Relaxed structures from a DFT study of interstitial Fe at the perfect screw dislocation in Si (Fd-3m)

They can include metastable forms and reference structures, such as a clean host or a free molecule. Learned potentials proposed many of the starting structures, and made any amorphous part.

The defect in the dipole's cell (FeSi576, charge +1, net moment 3 μB), relaxed in r2SCAN:
577
Lattice="20.3435 -18.8596 1.9249 19.8426 18.8596 -1.9245 0 0 15.3992" pbc="T T T"
Si 28.891 9.813 -0.954
Si 13.283 8.962 -0.69
Si 26.656 9.074 -0.733
Si 13.279 6.607 -0.625
Si 15.505 9.763 -0.553
Si 24.413 13.008 -0.574
Si 17.764 5.874 -0.461
Si 24.438 5.927 -0.53
Si 19.975 9.037 -0.493
Si 22.195 9.843 -0.534
Si 15.506 12.121 -0.525
Si 22.19 12.202 -0.484
Si 19.982 6.681 -0.45
Si 17.721 12.931 -0.442
Si 17.792 3.52 -0.32
Si 17.715 15.292 -0.336
Si 19.924 16.11 -0.291
Si 13.571 -0.453 0.049
Si 15.735 0.363 -0.029
Si 39.064 0.39 0.008
Si 19.855 18.459 -0.048
Si 5.598 0.442 0.08
Si 28.783 0.533 0.286
Si 24.639 -3.505 0.394
Si 13.504 -2.812 0.359
Si 5.487 2.786 0.357
Si 34.523 3.472 0.386
Si 26.858 -2.694 0.533
Si 32.306 2.647 0.511
Si 11.319 -3.701 0.643
Si 7.719 3.509 0.607
Si 11.306 -6.02 0.718
Si 7.71 5.883 0.703
Si 29.141 -6.673 0.837
Si 30.015 6.667 0.848
Si 30.023 9.027 0.922
Si 9.056 -6.687 1.044
Si 9.925 6.65 1.05
Si 9.924 9.014 0.97
Si 31.357 -5.906 1.183
Si 27.749 3.686 1.245
Si 27.762 6.005 1.171
Si 12.16 9.754 1.192
Si 25.546 9.849 1.24
Si 31.348 -3.532 1.28
Si 12.204 2.677 1.35
Si 14.409 5.842 1.346
Si 25.546 12.213 1.301
Si 6.764 -2.665 1.378
Si 16.632 6.64 1.439
Si 23.324 6.707 1.406
Si 16.627 8.995 1.388
Si 23.319 9.064 1.373
Si 18.847 9.8 1.431
Si 14.385 12.883 1.393
Si 4.546 -3.488 1.5
Si 33.579 -2.801 1.528
Si 25.565 2.795 1.53
Si 14.425 3.484 1.492
Si 21.104 5.903 1.483
Si 18.842 12.156 1.472
Si 21.059 12.965 1.466
Si 10.286 -0.55 1.602
Si 18.916 2.735 1.638
Si 21.127 3.547 1.616
Si 21.032 15.319 1.606
Si 33.472 -0.462 1.801
Si 25.5 0.437 1.84
Si 23.335 -0.381 1.918
Si 2.201 0.42 1.906
Si 12.405 0.353 1.883
Si 18.989 0.385 1.904
Si 35.691 0.358 1.892
Si 16.782 -0.432 1.954
Si 6.677 -0.34 2.027
Si 19.16 -16.119 2.178
Si 21.371 -15.303 2.2
Si 21.277 -3.54 2.208
Si 16.832 -2.784 2.186
Si 21.349 -12.949 2.332
Si 19.088 -6.7 2.338
Si 21.307 -5.894 2.348
Si 14.62 -3.589 2.289
Si 23.487 -2.723 2.255
Si 35.659 2.703 2.259
Si 4.363 3.577 2.284
Si 16.882 -12.219 2.372
Si 23.567 -12.147 2.407
Si 16.875 -9.861 2.423
Si 23.565 -9.789 2.439
Si 19.097 -9.056 2.38
Si 14.632 -5.944 2.419
Si 14.658 -13.024 2.463
Si 25.788 -6.628 2.513
Si 10.155 -2.773 2.511
Si 12.413 -9.089 2.621
Si 25.785 -8.983 2.577
Si 12.417 -6.74 2.629
Si 28.025 -3.495 2.576
Si 31.153 3.472 2.558
Si 28.025 -5.863 2.7
Si 8.813 2.867 2.654
Si 31.153 5.841 2.698
Si 28.804 0.563 2.807
Si 8.711 0.562 2.931
Si 28.893 9.828 2.901
Si 7.935 -5.868 3.035
Si 11.057 5.847 3.043
Si 32.505 -6.754 3.105
Si 28.903 2.867 3.085
Si 26.663 9.073 3.145
Si 7.947 -3.499 3.154
Si 30.229 -2.764 3.211
Si 11.061 3.481 3.183
Si 13.282 6.63 3.231
Si 26.661 6.716 3.157
Si 13.274 8.991 3.167
Si 24.439 5.932 3.329
Si 15.504 9.764 3.3
Si 22.193 9.836 3.313
Si 15.498 12.117 3.329
Si 24.411 12.998 3.265
Si 34.701 -3.626 3.435
Si 17.757 5.866 3.388
Si 19.976 6.675 3.397
Si 19.972 9.031 3.355
Si 22.19 12.193 3.363
Si 17.712 12.918 3.403
Si 36.929 -2.812 3.543
Si 3.398 -2.718 3.483
Si 15.564 2.697 3.474
Si 17.78 3.51 3.525
Si 24.455 3.578 3.454
Si 17.717 15.27 3.545
Si 22.245 2.768 3.563
Si 19.916 16.115 3.566
Si 26.77 -0.34 3.713
Si 3.245 -0.378 3.819
Si 36.874 -0.393 3.777
Si 15.606 0.355 3.829
Si 22.292 0.417 3.831
Si 39.096 0.382 3.84
Si 19.844 18.459 3.833
Si 13.381 -0.46 3.93
Si 20.102 -0.402 3.858
Si 32.507 0.338 3.854
Si 5.41 0.437 3.898
Si 22.497 -16.09 4.099
Si 18.033 -15.344 4.136
Si 17.951 -3.569 4.126
Si 20.162 -2.754 4.104
Si 30.38 -0.549 4.137
Si 24.633 -3.487 4.242
Si 13.49 -2.804 4.208
Si 5.473 2.795 4.209
Si 34.505 3.5 4.231
Si 18.008 -12.986 4.276
Si 24.688 -12.929 4.334
Si 20.228 -12.179 4.266
Si 20.221 -9.821 4.307
Si 22.444 -9.017 4.35
Si 15.755 -6.726 4.332
Si 22.437 -6.658 4.298
Si 17.973 -5.924 4.256
Si 13.535 -12.237 4.43
Si 15.757 -9.083 4.364
Si 24.66 -5.849 4.394
Si 26.852 -2.665 4.36
Si 32.295 2.67 4.398
Si 26.912 -12.149 4.506
Si 13.538 -9.884 4.499
Si 26.91 -9.794 4.518
Si 11.259 -3.526 4.457
Si 7.658 3.685 4.494
Si 11.266 -5.9 4.554
Si 7.669 6.004 4.569
Si 29.143 -6.685 4.691
Si 30.019 6.651 4.687
Si 29.14 -9.044 4.765
Si 9.927 9.023 4.822
Si 30.02 9.015 4.764
Si 9.051 -6.668 4.902
Si 9.922 6.665 4.895
Si 31.402 -6.029 5.018
Si 27.803 5.885 5.035
Si 31.35 -3.708 5.087
Si 27.809 3.511 5.131
Si 12.156 9.771 5.069
Si 25.531 9.872 5.088
Si 6.775 -2.697 5.198
Si 12.214 2.647 5.227
Si 14.409 5.829 5.194
Si 16.628 8.993 5.24
Si 23.314 9.066 5.225
Si 25.532 12.225 5.155
Si 14.383 12.889 5.249
Si 4.553 -3.505 5.338
Si 14.433 3.467 5.346
Si 21.097 5.906 5.332
Si 16.632 6.635 5.29
Si 23.314 6.709 5.257
Si 18.849 9.8 5.28
Si 18.846 12.159 5.32
Si 21.065 12.968 5.311
Si 33.551 -2.877 5.38
Si 25.579 2.787 5.381
Fe 35.764 -1.958 5.534
Si 8.692 0.531 5.451
Si 18.907 2.736 5.484
Si 21.118 3.552 5.463
Si 21.044 15.324 5.451
Si 6.573 -0.373 5.732
Si 33.695 -0.444 5.691
Si 18.969 0.384 5.73
Si 25.691 0.443 5.659
Si 16.779 -0.435 5.758
Si 23.464 -0.373 5.76
Si 2.206 0.417 5.805
Si 35.867 0.479 5.754
Si 12.302 0.322 5.877
Si 19.166 -16.124 6.021
Si 21.379 -15.313 6.047
Si 16.825 -2.785 6.026
Si 14.615 -3.594 6.134
Si 21.288 -3.53 6.063
Si 23.504 -2.715 6.114
Si 35.658 2.795 6.114
Si 4.36 3.575 6.14
Si 21.354 -12.956 6.179
Si 16.883 -12.21 6.224
Si 19.1 -9.049 6.233
Si 19.093 -6.693 6.191
Si 21.313 -5.886 6.2
Si 14.657 -13.003 6.32
Si 23.574 -12.154 6.257
Si 16.878 -9.852 6.275
Si 23.565 -9.797 6.288
Si 14.631 -5.948 6.26
Si 12.406 -9.088 6.444
Si 25.793 -9.015 6.421
Si 12.408 -6.731 6.431
Si 25.786 -6.652 6.356
Si 28.003 -3.5 6.406
Si 8.822 2.754 6.361
Si 31.121 3.482 6.437
Si 28.011 -5.867 6.545
Si 10.164 -2.883 6.504
Si 31.134 5.852 6.555
Si 30.37 -0.573 6.655
Si 28.891 9.814 6.744
Si 10.268 -0.578 6.781
Si 7.919 -5.863 6.894
Si 30.248 -2.875 6.949
Si 11.041 5.844 6.886
Si 32.499 -6.734 7.009
Si 7.917 -3.498 7.033
Si 11.03 3.476 7.005
Si 26.652 6.726 6.959
Si 13.283 8.962 7.011
Si 26.656 9.074 6.967
Si 28.913 2.758 7.078
Si 13.279 6.607 7.074
Si 15.503 9.765 7.149
Si 24.413 13.008 7.126
Si 17.764 5.874 7.24
Si 24.438 5.927 7.169
Si 19.974 9.038 7.208
Si 22.195 9.843 7.165
Si 15.502 12.123 7.184
Si 22.19 12.202 7.216
Si 34.676 -3.623 7.33
Si 3.418 -2.72 7.324
Si 15.581 2.705 7.333
Si 24.449 3.572 7.299
Si 19.981 6.681 7.251
Si 17.72 12.926 7.252
Si 36.931 -2.815 7.441
Si 22.238 2.767 7.403
Si 17.791 3.52 7.38
Si 17.716 15.282 7.422
Si 19.923 16.109 7.408
Si 32.413 0.321 7.566
Si 22.288 0.415 7.634
Si 13.57 -0.453 7.748
Si 3.376 -0.377 7.68
Si 20.082 -0.403 7.684
Si 26.672 -0.371 7.704
Si 36.87 -0.414 7.669
Si 15.735 0.363 7.671
Si 39.07 0.382 7.704
Si 19.853 18.459 7.657
Si 5.6 0.441 7.78
Si 20.154 -2.753 7.95
Si 22.491 -16.09 7.961
Si 18.054 -15.329 7.983
Si 17.942 -3.564 7.972
Si 28.792 0.536 7.988
Si 18.015 -12.974 8.124
Si 20.235 -12.175 8.112
Si 22.438 -6.662 8.148
Si 17.966 -5.92 8.105
Si 24.643 -3.504 8.095
Si 13.504 -2.812 8.059
Si 5.487 2.786 8.057
Si 34.511 3.494 8.111
Si 24.69 -12.929 8.194
Si 20.224 -9.82 8.155
Si 15.752 -9.08 8.215
Si 22.445 -9.018 8.198
Si 15.746 -6.723 8.183
Si 24.661 -5.862 8.241
Si 26.863 -2.694 8.24
Si 32.303 2.651 8.215
Si 13.522 -12.226 8.287
Si 13.523 -9.861 8.348
Si 11.319 -3.702 8.343
Si 7.719 3.509 8.307
Si 26.905 -12.129 8.404
Si 26.907 -9.779 8.396
Si 11.307 -6.02 8.418
Si 7.71 5.883 8.402
Si 29.142 -6.672 8.538
Si 30.013 6.671 8.547
Si 29.143 -9.036 8.617
Si 30.022 9.03 8.621
Si 9.055 -6.687 8.743
Si 9.925 6.651 8.749
Si 9.924 9.014 8.67
Si 31.358 -5.905 8.887
Si 27.749 3.687 8.946
Si 27.762 6.006 8.871
Si 12.16 9.757 8.892
Si 25.546 9.849 8.94
Si 31.348 -3.531 8.989
Si 12.204 2.677 9.049
Si 14.409 5.843 9.046
Si 25.546 12.213 9.001
Si 6.764 -2.665 9.078
Si 16.632 6.642 9.14
Si 23.323 6.707 9.105
Si 16.626 8.998 9.091
Si 23.319 9.064 9.073
Si 18.845 9.805 9.131
Si 14.378 12.907 9.095
Si 4.546 -3.489 9.2
Si 25.565 2.795 9.229
Si 14.425 3.485 9.192
Si 21.104 5.904 9.183
Si 18.84 12.161 9.175
Si 21.058 12.966 9.165
Si 33.575 -2.797 9.251
Si 10.286 -0.55 9.302
Si 18.916 2.735 9.338
Si 21.127 3.547 9.316
Si 21.031 15.32 9.308
Si 33.47 -0.456 9.521
Si 25.502 0.436 9.538
Si 23.337 -0.381 9.616
Si 2.201 0.419 9.605
Si 12.405 0.353 9.582
Si 18.989 0.385 9.604
Si 35.69 0.361 9.604
Si 16.782 -0.431 9.654
Si 6.677 -0.34 9.727
Si 19.156 -16.123 9.882
Si 21.37 -15.307 9.9
Si 21.278 -3.539 9.908
Si 16.832 -2.784 9.885
Si 21.347 -12.951 10.032
Si 19.089 -6.698 10.037
Si 21.307 -5.893 10.048
Si 14.62 -3.588 9.989
Si 23.488 -2.723 9.955
Si 35.658 2.707 9.966
Si 4.363 3.575 9.983
Si 16.883 -12.215 10.075
Si 23.566 -12.148 10.107
Si 16.876 -9.857 10.123
Si 23.565 -9.79 10.139
Si 19.098 -9.055 10.081
Si 14.632 -5.943 10.119
Si 14.655 -13.005 10.169
Si 25.789 -6.628 10.213
Si 10.155 -2.773 10.21
Si 12.413 -9.088 10.322
Si 25.785 -8.984 10.277
Si 12.417 -6.74 10.329
Si 28.037 -3.497 10.283
Si 31.151 3.483 10.261
Si 28.026 -5.865 10.402
Si 8.813 2.868 10.354
Si 31.151 5.849 10.396
Si 28.802 0.562 10.51
Si 8.711 0.562 10.631
Si 28.893 9.828 10.6
Si 7.935 -5.868 10.735
Si 11.058 5.848 10.743
Si 32.506 -6.752 10.81
Si 28.904 2.867 10.786
Si 26.663 9.074 10.845
Si 7.947 -3.499 10.853
Si 30.243 -2.773 10.932
Si 11.061 3.482 10.882
Si 13.283 6.632 10.931
Si 26.661 6.716 10.857
Si 13.276 8.994 10.867
Si 24.439 5.932 11.028
Si 15.503 9.776 10.999
Si 22.193 9.837 11.013
Si 15.497 12.133 11.031
Si 24.41 12.998 10.964
Si 17.757 5.866 11.087
Si 19.976 6.677 11.097
Si 19.971 9.035 11.055
Si 22.189 12.194 11.063
Si 17.715 12.938 11.107
Si 34.71 -3.598 11.157
Si 3.397 -2.718 11.182
Si 15.564 2.697 11.174
Si 17.781 3.51 11.225
Si 24.455 3.578 11.154
Si 17.698 15.294 11.243
Si 36.916 -2.779 11.265
Si 22.245 2.768 11.262
Si 19.906 16.11 11.265
Si 26.768 -0.341 11.411
Si 3.242 -0.378 11.52
Si 36.877 -0.425 11.477
Si 15.607 0.355 11.529
Si 22.292 0.417 11.529
Si 39.083 0.388 11.534
Si 19.834 18.459 11.529
Si 13.381 -0.46 11.63
Si 20.103 -0.402 11.557
Si 5.408 0.437 11.598
Si 32.493 0.358 11.564
Si 22.496 -16.092 11.8
Si 18.032 -15.342 11.84
Si 17.951 -3.569 11.825
Si 20.162 -2.754 11.803
Si 30.376 -0.55 11.838
Si 24.634 -3.487 11.942
Si 13.49 -2.804 11.908
Si 5.473 2.795 11.909
Si 18.008 -12.985 11.977
Si 24.688 -12.931 12.034
Si 20.228 -12.179 11.967
Si 20.221 -9.821 12.007
Si 22.444 -9.017 12.049
Si 15.756 -6.725 12.032
Si 22.438 -6.658 11.998
Si 17.974 -5.923 11.956
Si 34.516 3.49 11.951
Si 13.535 -12.233 12.14
Si 15.757 -9.081 12.065
Si 24.66 -5.85 12.093
Si 26.854 -2.666 12.06
Si 32.296 2.683 12.094
Si 26.911 -12.15 12.205
Si 13.538 -9.882 12.202
Si 26.91 -9.796 12.218
Si 11.258 -3.526 12.157
Si 7.658 3.685 12.193
Si 11.266 -5.9 12.254
Si 7.669 6.004 12.268
Si 29.145 -6.687 12.392
Si 30.018 6.652 12.388
Si 29.139 -9.045 12.465
Si 9.928 9.023 12.521
Si 30.019 9.016 12.464
Si 9.051 -6.668 12.602
Si 9.922 6.665 12.595
Si 31.397 -6.025 12.719
Si 27.803 5.885 12.735
Si 31.409 -3.706 12.796
Si 27.809 3.511 12.832
Si 12.157 9.773 12.768
Si 25.531 9.872 12.788
Si 6.774 -2.697 12.898
Si 12.214 2.648 12.927
Si 14.409 5.83 12.893
Si 16.628 8.995 12.936
Si 23.313 9.066 12.924
Si 25.532 12.225 12.854
Si 4.552 -3.504 13.037
Si 14.434 3.468 13.046
Si 21.097 5.907 13.031
Si 16.632 6.636 12.989
Si 23.314 6.709 12.956
Si 18.848 9.805 12.981
Si 18.845 12.164 13.019
Si 14.38 12.908 12.952
Si 21.065 12.97 13.012
Si 33.592 -2.814 13.083
Si 25.578 2.787 13.08
Si 21.044 15.326 13.148
Si 8.691 0.531 13.151
Si 18.907 2.735 13.183
Si 21.118 3.552 13.162
Si 33.664 -0.455 13.39
Si 6.572 -0.373 13.431
Si 18.969 0.384 13.429
Si 25.688 0.443 13.357
Si 16.779 -0.435 13.457
Si 23.463 -0.373 13.458
Si 2.198 0.416 13.504
Si 35.825 0.367 13.461
Si 12.302 0.323 13.576
Si 19.168 -16.122 13.725
Si 21.379 -15.312 13.747
Si 16.825 -2.785 13.725
Si 14.615 -3.594 13.834
Si 21.288 -3.53 13.761
Si 23.503 -2.715 13.812
Si 35.676 2.706 13.804
Si 4.359 3.575 13.839
Si 21.354 -12.956 13.88
Si 16.883 -12.21 13.926
Si 19.1 -9.049 13.933
Si 19.093 -6.693 13.891
Si 21.313 -5.886 13.9
Si 14.661 -13.012 14.023
Si 23.574 -12.154 13.957
Si 16.878 -9.853 13.975
Si 23.565 -9.798 13.988
Si 14.631 -5.948 13.96
Si 12.406 -9.087 14.146
Si 25.792 -9.016 14.12
Si 12.408 -6.73 14.132
Si 25.784 -6.654 14.056
Si 28.005 -3.502 14.105
Si 8.822 2.754 14.06
Si 31.121 3.483 14.137
Si 28.009 -5.869 14.243
Si 10.164 -2.883 14.203
Si 31.135 5.852 14.255
Si 30.356 -0.581 14.358
Si 10.267 -0.577 14.48
Si 7.918 -5.864 14.594
Si 30.253 -2.886 14.634
Si 11.041 5.844 14.585
Si 32.501 -6.732 14.705
Si 7.917 -3.498 14.733
Si 11.03 3.476 14.704
Si 26.652 6.726 14.659
Si 28.914 2.757 14.777
Si 34.706 -3.598 15.005
Si 3.417 -2.719 15.024
Si 15.581 2.705 15.032
Si 24.449 3.572 14.999
Si 36.911 -2.778 15.105
Si 22.238 2.767 15.102
Si 32.391 0.323 15.257
Si 22.288 0.414 15.334
Si 3.373 -0.376 15.378
Si 20.082 -0.403 15.384
Si 26.663 -0.37 15.404
Si 36.877 -0.43 15.37
Si 20.154 -2.753 15.649
Si 22.491 -16.09 15.66
Si 18.042 -15.336 15.682
Si 17.942 -3.564 15.672
Si 18.015 -12.982 15.823
Si 20.233 -12.177 15.812
Si 22.437 -6.663 15.848
Si 17.966 -5.92 15.805
Si 24.69 -12.929 15.894
Si 20.223 -9.822 15.855
Si 15.752 -9.081 15.915
Si 22.444 -9.019 15.897
Si 15.746 -6.724 15.883
Si 24.659 -5.863 15.94
Si 13.524 -12.23 15.987
Si 13.524 -9.865 16.048
Si 26.905 -12.129 16.104
Si 26.907 -9.779 16.095
Si 29.143 -9.037 16.316
